Relaxed surfaces of ZnAlMn2Cs2As4 (C222)

Miller indices refer to the conventional cell with roughly a = 5.9 Å, b = 15.2 Å, c = 5.9 Å. A slab's termination, or an adsorbate's site, needn't be the most stable one. Unless it was free, the lattice is the bulk crystal's, which may come from another functional.

A (010) slab (2 Al, 8 As, 4 Cs, 4 Mn and 2 Zn atoms, net moment 18 μB), relaxed in r2SCAN:
20
Lattice="5.8675 0 0 0 5.8718 0 0 0 31.8504" pbc="T T F"
Cs 4.436 1.508 8.581
As 1.489 1.437 10.58
As 4.368 4.43 10.579
Mn 2.923 2.94 12.064
Zn 5.865 2.936 12.064
Mn 0.001 5.864 12.065
Al 2.919 5.86 12.061
As 4.364 1.436 13.538
As 1.484 4.421 13.549
Cs 1.448 1.462 15.925
Cs 4.419 4.398 15.925
As 4.384 1.485 18.301
As 1.503 4.372 18.312
Zn 0.003 0.001 19.786
Mn 2.944 0.004 19.787
Al 2.948 2.924 19.789
Mn 5.867 2.928 19.785
As 1.5 1.494 21.272
As 4.378 4.373 21.271
Cs 1.431 4.443 23.269

A (010) slab (2 Al, 8 As, 4 Cs, 4 Mn and 2 Zn atoms, net moment 17.5 μB), relaxed in r2SCAN with the first 8 atoms held:
20
Lattice="5.8675 0 0 0 5.8718 0 0 0 29.4647" pbc="T T F"
Zn 0 0 12.058
Mn 2.934 0 12.058
Mn 0 2.936 12.058
Al 2.934 2.936 12.058
As 1.494 1.494 13.539
As 4.374 4.378 13.539
Cs 4.419 1.468 15.925
Cs 1.448 4.404 15.925
Cs 1.439 1.44 8.575
Cs 4.429 4.432 8.575
As 4.369 1.499 10.531
As 1.498 4.372 10.531
As 1.493 1.445 18.283
As 4.375 4.427 18.283
Al 2.934 0 19.74
Zn 0 2.936 19.706
Mn 0 0 19.752
Mn 2.934 2.936 19.753
As 4.39 1.456 21.129
As 1.478 4.415 21.129
